Relaxed structures from a DFT study of Te on Si's site at the 30° Shockley partial in Si (Fd-3m)

They can include metastable forms and reference structures, such as a clean host or a free molecule. Learned potentials proposed many of the starting structures, and made any amorphous part.

The defect in the dipole's cell (Si575Te), relaxed in r2SCAN:
576
Lattice="20.5541 -18.8822 0.9265 19.5229 18.8822 -0.7957 0 0 15.3992" pbc="T T T"
Si 12.003 9.031 -0.317
Si 27.56 9.824 -0.265
Si 16.498 5.895 -0.156
Si 25.38 6.67 -0.178
Si 25.358 9.018 -0.186
Si 14.24 9.812 -0.203
Si 14.261 12.179 -0.181
Si 21.015 2.743 -0.053
Si 16.547 3.541 -0.091
Si 23.223 3.531 -0.078
Si 23.17 5.883 -0.129
Si 18.724 6.67 -0.128
Si 18.707 9.025 -0.14
Si 20.93 9.806 -0.136
Si 20.939 12.162 -0.105
Si 23.159 12.946 -0.131
Si 16.503 12.952 -0.116
Si 23.195 15.301 -0.063
Si 16.56 15.311 -0.041
Si 18.802 16.103 -0.016
Si 12.38 -0.41 0.141
Si 14.55 0.394 0.066
Si 21.116 0.39 0.056
Si 25.759 -2.744 0.25
Si 12.421 -2.776 0.268
Si 28.093 -6.659 0.403
Si 10.285 -6.034 0.437
Si 10.285 -3.726 0.438
Si 30.329 -3.442 0.442
Si 30.328 -5.834 0.504
Si 8.046 -6.727 0.557
Si 5.878 -2.777 0.673
Si 32.6 -2.717 0.828
Si 5.955 -0.397 0.851
Si 3.79 0.4 0.942
Si 39.551 -0.412 1.068
Si 37.36 0.394 1.121
Si 4.071 2.753 1.162
Si 6.337 3.525 1.246
Si 32.819 -0.376 1.281
Si 6.385 5.89 1.32
Si 33.113 3.607 1.433
Si 33.129 5.946 1.479
Si 8.633 6.648 1.52
Si 30.904 2.874 1.65
Si 28.697 6.717 1.607
Si 28.68 9.055 1.63
Si 10.884 9.843 1.578
Si 9.189 -0.625 1.719
Si 10.953 2.694 1.68
Si 13.138 5.881 1.679
Si 26.502 5.896 1.734
Si 15.36 9.033 1.736
Si 24.252 9.798 1.75
Si 24.346 2.745 1.846
Si 13.175 3.519 1.76
Si 26.545 3.543 1.784
Si 19.841 5.883 1.806
Si 15.368 6.672 1.756
Si 22.058 6.665 1.797
Si 22.036 9.017 1.786
Si 17.592 9.81 1.783
Si 24.253 12.146 1.776
Si 17.608 12.169 1.813
Si 19.837 12.951 1.829
Si 28.828 -0.377 1.939
Si 24.476 0.392 1.933
Si 17.675 2.752 1.854
Si 19.894 3.529 1.861
Si 19.887 15.308 1.902
Si 22.113 16.102 1.885
Si 15.595 -0.396 2.038
Si 22.27 -0.397 1.971
Si 11.248 0.368 2.039
Si 17.798 0.402 1.995
Si 17.963 -16.119 2.096
Si 20.189 -15.326 2.08
Si 20.241 -12.969 2.148
Si 20.176 -3.527 2.107
Si 15.723 -2.749 2.125
Si 22.395 -2.75 2.113
Si 15.818 -12.158 2.204
Si 22.47 -12.184 2.171
Si 15.814 -9.81 2.228
Si 22.497 -9.824 2.186
Si 18.03 -9.025 2.186
Si 24.725 -9.037 2.246
Si 18.015 -6.671 2.18
Si 24.715 -6.676 2.218
Si 13.567 -5.904 2.242
Si 20.229 -5.882 2.162
Si 13.527 -3.551 2.192
Si 26.904 -3.525 2.216
Si 11.378 -9.064 2.345
Si 26.946 -5.887 2.3
Si 9.17 -2.884 2.33
Si 29.127 -2.703 2.298
Si 30.889 0.614 2.26
Si 29.213 -9.852 2.4
Si 11.372 -6.726 2.372
Si 31.454 -6.657 2.462
Si 6.941 -5.958 2.502
Si 6.962 -3.62 2.549
Si 33.702 -5.904 2.661
Si 33.745 -3.54 2.736
Si 7.259 0.362 2.7
Si 36.013 -2.775 2.817
Si 2.718 -0.411 2.861
Si 0.527 0.392 2.913
Si 36.288 -0.421 3.038
Si 34.123 0.381 3.13
Si 7.482 2.703 3.154
Si 34.196 2.762 3.308
Si 32.023 6.716 3.423
Si 9.751 3.433 3.537
Si 29.788 3.716 3.541
Si 9.757 5.825 3.477
Si 29.784 6.024 3.543
Si 11.996 9.032 3.532
Si 11.991 6.651 3.577
Si 14.234 9.816 3.649
Si 27.579 9.809 3.585
Si 14.317 2.739 3.725
Si 27.65 2.769 3.71
Si 16.493 5.887 3.696
Si 23.18 5.883 3.718
Si 18.72 6.667 3.723
Si 25.391 6.674 3.668
Si 18.707 9.024 3.709
Si 25.366 9.023 3.664
Si 20.93 9.807 3.714
Si 14.253 12.185 3.674
Si 20.945 12.163 3.743
Si 23.167 12.948 3.717
Si 16.496 12.954 3.74
Si 27.695 0.402 3.835
Si 21.024 2.746 3.794
Si 16.541 3.53 3.761
Si 23.232 3.53 3.769
Si 16.547 15.313 3.818
Si 23.216 15.306 3.782
Si 18.787 16.103 3.841
Si 18.949 -0.379 3.908
Si 25.522 -0.397 3.907
Si 14.439 0.389 3.947
Si 21.158 0.394 3.892
Si 21.277 -16.124 3.995
Si 16.881 -15.319 4.044
Si 23.524 -15.341 4.02
Si 16.844 -3.531 4.048
Si 19.046 -2.726 4.011
Si 12.227 -0.428 4.048
Si 16.911 -12.963 4.109
Si 23.591 -12.983 4.083
Si 19.131 -12.181 4.079
Si 19.135 -9.826 4.101
Si 21.349 -9.018 4.075
Si 21.356 -6.664 4.09
Si 16.893 -5.883 4.097
Si 23.581 -5.889 4.124
Si 23.525 -3.534 4.06
Si 12.416 -2.773 4.124
Si 25.747 -2.743 4.102
Si 25.828 -12.193 4.165
Si 12.495 -9.835 4.24
Si 25.867 -9.826 4.17
Si 14.692 -9.025 4.152
Si 14.685 -6.677 4.154
Si 28.098 -6.658 4.249
Si 28.105 -9.038 4.299
Si 10.242 -5.914 4.293
Si 30.335 -5.839 4.349
Si 10.226 -3.553 4.302
Si 30.344 -3.452 4.286
Si 8.045 -6.727 4.409
Si 5.919 -2.795 4.516
Si 6.135 -0.433 4.639
Si 32.629 -2.736 4.657
Si 3.927 0.385 4.747
Si 30.933 0.611 4.715
Si 32.983 -0.406 5.027
Si 39.491 -0.411 4.959
Si 37.298 0.39 5.023
Si 4.09 2.748 5.005
Si 6.351 3.513 5.081
Si 6.397 5.882 5.162
Si 33.13 3.61 5.253
Si 33.134 5.948 5.324
Si 30.929 2.863 5.371
Si 8.64 6.646 5.366
Si 10.881 9.844 5.431
Si 10.925 2.68 5.546
Si 13.128 5.87 5.532
Si 28.695 6.721 5.506
Si 28.684 9.058 5.505
Si 13.16 3.503 5.615
Si 26.539 3.547 5.635
Si 26.497 5.899 5.592
Si 15.361 6.663 5.606
Si 22.06 6.664 5.642
Si 15.356 9.026 5.583
Si 22.036 9.016 5.634
Si 17.59 9.805 5.631
Si 24.251 9.796 5.599
Si 24.249 12.144 5.63
Si 28.984 -0.358 5.689
Si 17.681 2.75 5.703
Si 24.341 2.747 5.704
Si 19.898 3.529 5.709
Si 19.843 5.883 5.653
Si 17.611 12.164 5.659
Si 19.841 12.95 5.675
Si 19.895 15.307 5.745
Si 22.123 16.103 5.726
Si 22.623 -9.909 5.822
Si 15.63 -0.396 5.844
Si 22.246 -0.396 5.848
Si 17.825 0.398 5.819
Si 24.443 0.394 5.827
Si 20.182 -15.332 5.936
Si 20.166 -3.5 5.948
Si 17.95 -16.123 5.955
Si 20.23 -12.974 5.995
Si 15.822 -12.159 6.048
Si 22.473 -12.234 6.017
Si 17.994 -9.01 5.996
Si 17.998 -6.66 6.03
Si 20.201 -5.85 5.971
Si 13.533 -3.554 6.041
Si 15.729 -2.75 5.968
Si 22.392 -2.748 5.965
Si 11.092 0.348 5.989
Si 15.79 -9.81 6.071
Si 24.778 -9.022 6.092
Si 24.726 -6.662 6.061
Si 13.572 -5.906 6.085
Si 26.96 -5.876 6.146
Si 26.921 -3.507 6.059
Si 29.156 -2.689 6.133
Si 11.383 -9.067 6.174
Si 11.376 -6.73 6.173
Si 29.212 -9.855 6.253
Si 31.447 -6.656 6.317
Si 9.145 -2.874 6.308
Si 6.935 -5.961 6.356
Si 6.944 -3.624 6.427
Si 33.692 -5.897 6.52
Si 33.729 -3.53 6.603
Si 35.992 -2.768 6.677
Si 2.779 -0.41 6.659
Si 0.586 0.393 6.723
Si 7.093 0.391 6.654
Si 36.15 -0.404 6.935
Si 9.144 -0.622 6.963
Si 33.94 0.414 7.043
Si 7.453 2.72 7.025
Si 34.149 2.774 7.165
Si 9.751 5.831 7.332
Si 32.028 6.717 7.272
Si 9.736 3.442 7.394
Si 29.85 3.545 7.377
Si 29.829 5.906 7.386
Si 11.988 6.652 7.428
Si 11.997 9.031 7.381
Si 27.564 9.824 7.435
Si 16.498 5.892 7.545
Si 25.38 6.67 7.521
Si 25.36 9.018 7.514
Si 14.236 9.812 7.496
Si 14.259 12.179 7.518
Si 27.851 0.424 7.629
Si 14.33 2.739 7.572
Si 21.016 2.742 7.647
Si 27.659 2.768 7.553
Si 16.549 3.536 7.609
Si 23.224 3.531 7.622
Si 23.17 5.883 7.57
Si 18.724 6.669 7.572
Si 18.706 9.025 7.559
Si 20.93 9.806 7.564
Si 20.939 12.162 7.594
Si 23.158 12.947 7.569
Si 16.501 12.952 7.584
Si 23.195 15.302 7.636
Si 25.638 -0.386 7.725
Si 16.558 15.311 7.658
Si 18.801 16.103 7.684
Si 21.291 -16.12 7.842
Si 12.38 -0.411 7.841
Si 18.91 -0.39 7.776
Si 14.551 0.392 7.766
Si 21.117 0.389 7.755
Si 16.852 -15.337 7.901
Si 23.535 -15.338 7.866
Si 23.6 -12.979 7.944
Si 19.118 -12.233 7.939
Si 21.349 -6.36 7.939
Si 16.836 -3.529 7.903
Si 23.541 -3.508 7.911
Si 19.043 -2.743 7.876
Si 25.773 -2.733 7.95
Si 16.885 -12.981 7.966
Si 25.839 -12.202 8.011
Si 18.866 -9.911 7.955
Si 25.865 -9.833 8.034
Si 14.699 -9.028 8.016
Te 21.369 -9.024 7.985
Si 14.675 -6.679 8.01
Si 16.883 -5.882 7.957
Si 23.633 -5.861 7.981
Si 12.423 -2.778 7.967
Si 12.487 -9.818 8.095
Si 28.09 -6.66 8.103
Si 10.287 -6.035 8.137
Si 10.286 -3.726 8.138
Si 30.328 -3.443 8.142
Si 28.099 -9.04 8.152
Si 30.327 -5.834 8.205
Si 8.047 -6.727 8.256
Si 5.879 -2.777 8.373
Si 32.598 -2.718 8.529
Si 5.955 -0.396 8.552
Si 3.79 0.402 8.643
Si 39.551 -0.412 8.768
Si 37.36 0.392 8.821
Si 4.071 2.755 8.869
Si 6.338 3.524 8.947
Si 32.817 -0.378 8.983
Si 6.389 5.888 9.026
Si 33.112 3.606 9.133
Si 33.127 5.944 9.181
Si 8.636 6.648 9.221
Si 28.698 6.717 9.307
Si 28.684 9.055 9.331
Si 10.884 9.843 9.28
Si 9.189 -0.625 9.418
Si 10.953 2.694 9.38
Si 30.903 2.874 9.35
Si 13.138 5.881 9.379
Si 26.503 5.897 9.434
Si 15.358 9.032 9.435
Si 24.252 9.798 9.449
Si 24.347 2.746 9.546
Si 13.175 3.519 9.46
Si 26.546 3.544 9.484
Si 19.841 5.882 9.506
Si 15.368 6.671 9.455
Si 22.058 6.664 9.496
Si 22.037 9.017 9.485
Si 17.59 9.81 9.482
Si 24.254 12.146 9.475
Si 17.607 12.169 9.512
Si 19.836 12.951 9.529
Si 28.828 -0.377 9.639
Si 24.478 0.393 9.634
Si 17.677 2.749 9.557
Si 19.895 3.528 9.562
Si 19.887 15.308 9.602
Si 22.113 16.102 9.585
Si 15.596 -0.396 9.74
Si 22.272 -0.395 9.673
Si 11.248 0.368 9.739
Si 17.8 0.397 9.7
Si 17.961 -16.122 9.799
Si 20.19 -15.332 9.783
Si 20.173 -3.505 9.818
Si 15.723 -2.749 9.829
Si 22.399 -2.748 9.82
Si 20.236 -12.975 9.864
Si 15.817 -12.162 9.911
Si 22.484 -12.248 9.887
Si 15.792 -9.814 9.939
Si 17.998 -9.014 9.934
Si 18.004 -6.664 9.879
Si 24.722 -6.672 9.932
Si 13.567 -5.903 9.946
Si 20.209 -5.854 9.911
Si 13.527 -3.55 9.895
Si 26.907 -3.523 9.918
Si 11.383 -9.064 10.05
Si 24.792 -9.031 9.966
Si 26.953 -5.886 10.005
Si 9.171 -2.885 10.03
Si 29.129 -2.703 9.999
Si 30.889 0.614 9.962
Si 29.213 -9.853 10.107
Si 11.373 -6.726 10.073
Si 22.653 -9.938 10.16
Si 31.453 -6.657 10.162
Si 6.942 -5.959 10.201
Si 6.963 -3.62 10.248
Si 33.701 -5.904 10.361
Si 33.744 -3.54 10.437
Si 7.259 0.362 10.4
Si 36.012 -2.775 10.517
Si 2.718 -0.411 10.563
Si 0.526 0.392 10.614
Si 36.288 -0.421 10.74
Si 34.123 0.381 10.83
Si 7.482 2.703 10.855
Si 34.196 2.762 11.009
Si 32.023 6.716 11.126
Si 9.752 3.433 11.238
Si 29.788 3.716 11.242
Si 9.758 5.825 11.179
Si 29.783 6.024 11.244
Si 11.997 9.033 11.233
Si 11.991 6.652 11.277
Si 14.234 9.817 11.348
Si 27.579 9.809 11.284
Si 14.317 2.739 11.425
Si 27.65 2.769 11.41
Si 16.493 5.888 11.395
Si 23.18 5.883 11.418
Si 18.72 6.667 11.423
Si 25.391 6.674 11.368
Si 18.706 9.024 11.408
Si 25.366 9.023 11.363
Si 20.93 9.807 11.413
Si 14.253 12.185 11.374
Si 20.945 12.163 11.442
Si 23.167 12.948 11.416
Si 16.496 12.954 11.44
Si 27.695 0.402 11.536
Si 21.024 2.745 11.495
Si 16.541 3.531 11.462
Si 23.232 3.53 11.47
Si 16.547 15.313 11.518
Si 23.216 15.305 11.481
Si 18.788 16.103 11.541
Si 18.951 -0.382 11.618
Si 25.522 -0.397 11.608
Si 14.439 0.39 11.648
Si 21.159 0.393 11.595
Si 21.278 -16.124 11.702
Si 16.881 -15.319 11.747
Si 23.526 -15.346 11.734
Si 19.048 -2.732 11.736
Si 12.228 -0.428 11.748
Si 16.912 -12.964 11.816
Si 23.593 -12.99 11.821
Si 19.133 -12.181 11.794
Si 19.142 -9.825 11.822
Si 21.359 -6.669 11.811
Si 16.897 -5.886 11.812
Si 23.585 -5.892 11.838
Si 16.845 -3.533 11.754
Si 23.527 -3.536 11.766
Si 12.416 -2.773 11.826
Si 25.748 -2.744 11.805
Si 25.83 -12.193 11.867
Si 12.496 -9.835 11.949
Si 25.879 -9.826 11.908
Si 14.696 -9.026 11.876
Si 21.358 -9.025 11.873
Si 14.688 -6.677 11.859
Si 28.113 -9.038 12.013
Si 28.101 -6.658 11.955
Si 10.243 -5.914 11.995
Si 10.226 -3.553 12.002
Si 30.346 -3.451 11.987
Si 8.045 -6.727 12.108
Si 30.337 -5.839 12.05
Si 5.92 -2.796 12.215
Si 6.136 -0.435 12.339
Si 32.63 -2.734 12.359
Si 3.928 0.381 12.45
Si 30.933 0.611 12.417
Si 32.984 -0.404 12.728
Si 39.491 -0.411 12.659
Si 37.298 0.393 12.724
Si 4.093 2.741 12.715
Si 6.352 3.514 12.782
Si 6.396 5.883 12.867
Si 33.131 3.612 12.954
Si 33.136 5.949 13.025
Si 30.93 2.863 13.071
Si 8.64 6.646 13.067
Si 10.888 9.844 13.135
Si 10.925 2.68 13.245
Si 13.129 5.871 13.232
Si 28.693 6.721 13.206
Si 28.681 9.058 13.207
Si 13.159 3.504 13.314
Si 26.538 3.546 13.335
Si 26.496 5.899 13.292
Si 15.362 6.665 13.305
Si 22.06 6.664 13.342
Si 15.358 9.027 13.282
Si 22.035 9.016 13.333
Si 17.591 9.805 13.33
Si 24.25 9.796 13.298
Si 24.249 12.144 13.329
Si 28.984 -0.358 13.389
Si 24.341 2.746 13.404
Si 17.68 2.752 13.404
Si 19.897 3.53 13.409
Si 19.843 5.884 13.353
Si 17.611 12.164 13.358
Si 19.841 12.949 13.375
Si 19.894 15.306 13.444
Si 22.123 16.101 13.425
Si 15.63 -0.397 13.545
Si 17.824 0.402 13.523
Si 24.442 0.392 13.529
Si 20.182 -15.325 13.639
Si 22.245 -0.399 13.551
Si 17.953 -16.12 13.657
Si 20.238 -12.968 13.711
Si 22.466 -12.182 13.728
Si 18.034 -9.023 13.747
Si 18.014 -6.671 13.733
Si 20.229 -5.886 13.725
Si 13.533 -3.554 13.743
Si 20.175 -3.531 13.664
Si 15.73 -2.751 13.671
Si 22.391 -2.751 13.67
Si 11.092 0.349 13.689
Si 15.823 -12.156 13.753
Si 15.818 -9.807 13.782
Si 22.499 -9.823 13.769
Si 24.73 -9.032 13.801
Si 24.723 -6.67 13.776
Si 13.573 -5.906 13.788
Si 26.956 -5.877 13.848
Si 26.92 -3.51 13.761
Si 29.155 -2.689 13.834
Si 11.379 -9.067 13.877
Si 11.377 -6.73 13.874
Si 29.221 -9.855 13.961
Si 31.45 -6.655 14.018
Si 9.144 -2.874 14.008
Si 6.935 -5.962 14.055
Si 6.944 -3.625 14.127
Si 33.694 -5.897 14.22
Si 33.731 -3.529 14.303
Si 35.994 -2.767 14.378
Si 2.779 -0.413 14.359
Si 0.587 0.393 14.423
Si 7.094 0.391 14.354
Si 36.152 -0.403 14.635
Si 9.144 -0.622 14.663
Si 33.944 0.419 14.742
Si 7.454 2.72 14.725
Si 34.156 2.781 14.865
Si 9.752 5.83 15.032
Si 32.026 6.717 14.972
Si 9.737 3.442 15.094
Si 29.848 3.544 15.077
Si 29.828 5.905 15.085
Si 11.989 6.652 15.128
Si 27.847 0.419 15.329
Si 14.33 2.74 15.27
Si 27.657 2.765 15.252
Si 25.634 -0.395 15.426
Si 21.291 -16.121 15.541
Si 18.911 -0.393 15.476
Si 16.859 -15.32 15.6
Si 23.532 -15.331 15.566
Si 23.587 -12.971 15.644
Si 19.128 -12.176 15.639
Si 16.839 -3.535 15.604
Si 23.532 -3.532 15.611
Si 19.045 -2.745 15.576
Si 16.906 -12.962 15.664
Si 25.829 -12.195 15.709
Si 19.144 -9.819 15.663
Si 25.854 -9.825 15.733
Si 14.702 -9.031 15.715
Si 21.364 -9.027 15.673
Si 14.681 -6.681 15.709
Si 21.357 -6.671 15.651
Si 16.891 -5.888 15.657
Si 23.583 -5.889 15.68
Si 12.489 -9.819 15.795
Si 28.093 -9.039 15.85
